Relaxed surfaces of Y7Cu3Te12 (P1)

Miller indices refer to the conventional cell with roughly a = 7.5 Å, b = 7.5 Å, c = 14.3 Å, alpha = 85.1°, beta = 79.7°, gamma = 60.1°. A slab's termination, or an adsorbate's site, needn't be the most stable one. Unless it was free, the lattice is the bulk crystal's, which may come from another functional.

A (213) slab (12 Cu, 48 Te and 28 Y atoms), relaxed in r2SCAN+rVV10 with the first 41 atoms held:
88
Lattice="12.9462 0 0 -6.4802 16.4447 0 0 0 26.9752" pbc="T T F"
Te 0.017 3.714 11.54
Te 4.255 3.728 11.53
Te 8.609 3.735 11.604
Y -2.17 5.919 11.605
Y 6.46 5.941 11.645
Y 2.108 5.96 11.674
Te 4.29 8.107 11.729
Te -0.041 8.123 11.756
Te 8.623 8.107 11.762
Y 2.13 10.295 11.871
Te -4.337 12.395 12.002
Te -0.036 12.41 12.025
Te 4.317 12.403 12.032
Y -2.214 14.613 12.14
Y 2.148 14.573 12.076
Y 6.484 14.612 12.125
Te 2.119 0.341 12.197
Te 6.485 0.305 12.214
Te 10.776 0.331 12.254
Cu 4.29 1.431 12.991
Cu -0.011 4.53 13.984
Cu 4.296 4.545 14.003
Te -2.219 5.715 14.697
Te 6.489 5.7 14.707
Te 2.135 5.722 14.771
Y -0.014 7.927 14.812
Y 4.302 7.906 14.772
Y 8.58 7.947 14.841
Te -2.184 10.093 14.896
Te 2.148 10.093 14.929
Te 6.43 10.11 14.923
Y -4.344 12.282 15.038
Y 2.154 0.114 15.243
Te -2.157 14.39 15.199
Te 2.134 14.381 15.169
Te 6.435 14.396 15.192
Y 6.49 0.154 15.292
Y 10.738 0.154 15.307
Te 0.011 2.292 15.381
Te 4.302 2.318 15.421
Te 8.591 2.327 15.364
Te 2.097 1.875 7.929
Te 10.725 1.911 8.134
Te 6.441 1.897 8.181
Te 6.528 10.553 8.322
Te -2.19 10.513 8.431
Te -2.248 6.152 8.496
Te 6.464 6.193 8.541
Cu 4.235 0.757 8.61
Y 0.042 4 8.614
Y 4.225 3.961 8.584
Te 2.141 6.114 8.594
Y 8.546 3.959 8.673
Cu -0.022 0.789 8.752
Y 8.607 8.45 8.837
Te 2.142 10.44 8.831
Te -2.152 14.697 9.007
Te 2.186 14.735 8.99
Te 6.46 14.702 8.997
Y -4.292 12.543 9.053
Y 0.018 12.532 9.075
Y 4.282 12.504 9.072
Cu 4.297 16.142 9.713
Cu 6.464 2.493 10.689
Cu 10.782 2.458 10.675
Cu 10.761 3.501 16.282
Cu 6.425 6.315 17.268
Cu -2.18 6.357 17.269
Y -2.166 9.98 17.849
Te 8.585 7.718 17.924
Te -0.055 7.757 17.88
Te 4.28 7.812 17.891
Y 2.055 9.957 17.878
Y 6.448 10.009 17.872
Te -4.334 12.043 18.085
Y 2.138 14.119 18.105
Y 0.113 2.165 18.334
Y 8.603 2.172 18.286
Cu 4.299 5.288 18.29
Te -4.325 16.414 18.303
Y 4.232 2.142 18.405
Te 0.022 16.356 18.414
Te 4.258 16.371 18.408
Te 4.203 11.945 18.548
Te -0.003 12.009 18.53
Te 10.803 4.186 18.758
Te 6.488 4.199 18.872
Te 2.153 4.201 18.963

A (01-2) slab (9 Cu, 36 Te and 21 Y atoms), relaxed in r2SCAN+rVV10 with the first 41 atoms held:
66
Lattice="7.4768 0 0 -2.4817 19.0151 0 0 0 32.4233" pbc="T T F"
Y 4.946 13.125 12.063
Y 1.283 3.673 12.171
Te 3.786 10.294 12.392
Te -0.012 0.905 12.498
Te 6.267 4.998 13.35
Te 2.475 14.425 13.289
Cu 2.486 8.4 13.562
Y 4.946 2.237 13.718
Cu 3.738 5.385 13.726
Y 1.288 11.629 13.67
Te -0.018 8.864 13.956
Te 1.273 18.443 14.09
Te -1.235 12.956 14.845
Te 2.486 3.539 14.976
Cu 6.249 6.928 15.151
Y 4.992 10.185 15.223
Y 1.271 0.788 15.288
Te 3.72 7.355 15.606
Te 5.014 16.993 15.637
Y 3.759 14.259 16.082
Te 6.221 2.076 16.493
Te 2.508 11.477 16.462
Y 1.21 8.719 16.805
Y 2.542 18.283 16.914
Te 0.049 5.888 17.135
Te 1.247 15.514 17.24
Te -1.261 10.02 18.032
Te 2.531 0.592 18.092
Cu 6.226 3.994 18.305
Y 5.029 7.224 18.413
Cu 0.001 0.979 18.469
Y -1.272 16.847 18.46
Te 3.722 4.458 18.698
Te 5.014 14.037 18.832
Te 2.506 8.55 19.588
Te 3.745 18.148 19.718
Cu 2.513 2.522 19.894
Y 1.256 5.779 19.966
Y 2.53 15.397 20.031
Te -0.016 2.95 20.348
Te 1.278 12.587 20.379
Te -0.309 14.978 7.678
Te 3.628 13.144 9.132
Y 4.774 15.892 9.127
Cu -1.279 13.204 9.174
Te 2.37 17.409 9.848
Y 1.118 14.696 10.352
Te -0.084 11.679 10.797
Te 3.687 2.365 10.867
Cu 2.418 11.838 10.902
Y 0.133 18.738 11.454
Te -1.317 15.961 11.743
Te 2.444 6.427 11.806
Y 0.085 9.798 20.714
Y 5.033 4.445 21.327
Te 6.26 7.134 21.268
Te -0.004 16.726 21.302
Y -1.265 13.976 21.59
Te 5.027 11.081 22.053
Te 2.562 4.935 22.635
Cu 1.263 15.208 22.83
Y 2.478 12.446 23.023
Te 3.78 15.166 22.987
Te 1.435 9.622 23.608
Y -0.862 11.039 24.451
Te 0.086 13.734 24.565
